Orthorhombic NaAg2Cl3 from first principles

This crystal was derived from RbAg2Cl3 (Immm; itself a constructed crystal) by replacing Rb by Na.

r2SCAN: meta-GGA DFT (our DFT code), gave the structure
HSE06: hybrid DFT (our DFT code), at the r2SCAN geometry
PBEsol: plane-wave DFT (our DFT code), relaxed for itself

Computing times, on virtual CPUs of a shared AMD EPYC server
Method | k-points | One run
r2SCAN (our DFT code) | 6×6×6 | 36 s on 1 CPU
PBEsol (our DFT code) | 6×6×6 | 30 s on 1 CPU
SCAN (GPAW) | 6×6×6 | not given
SCAN0 (VASP) | 3×3×3 | not given
HSE06 (our DFT code) | 3×3×3 | 34 s on 1 CPU
One run is the wall time to compute the 6-atom cell from scratch, at fixed geometry with those k-points, plus any analysis of its bands, orbitals and charges, which differs between methods.

A machine-learned potential finds that this structure, once disturbed, distorts and gains at least 56 meV per atom.

The crystal is orthorhombic (Immm). Its primitive cell in JSON:
{"lattice_angstrom": [[-3.7049, 0.0, 0.0], [0.0, 5.5474, 0.0], [1.8524, -2.7737, -6.7509]], "species": ["Cl", "Cl", "Cl", "Na", "Ag", "Ag"], "fractional": [[0.5, 0.5, 0.0], [0.332, 0.832, 0.664], [0.668, 0.168, 0.336], [0.0, 0.0, 0.0], [0.688, 0.688, 0.376], [0.312, 0.312, 0.624]]}

Property | Method and value
Band gap (eV) | r2SCAN gives 1.69, HSE06 gives 2.58, PBEsol gives 1.00
Formation energy (eV/atom) | r2SCAN gives −1.043, PBEsol gives −0.836
Volume per atom (Å³) | r2SCAN gives 23.12, PBEsol gives 22.41
Harmonic-mean electron mass (m_e) | r2SCAN gives 0.365, PBEsol gives 0.327

In r2SCAN the gap is indirect; the valence edge is mainly Cl p and Ag d; the conduction edge is mainly Ag s and Cl s. GAM in the program VASP disagrees on the volume per atom, giving 25.93 Å³. SCAN0 typically makes a semiconductor's gap 0.7 eV too wide. The hybrid SCAN0 in the program VASP disagrees on the band gap, giving 3.55 eV.

At 0 K, r2SCAN finds it unstable, with imaginary vibration at the zone centre (down to 84i cm⁻¹).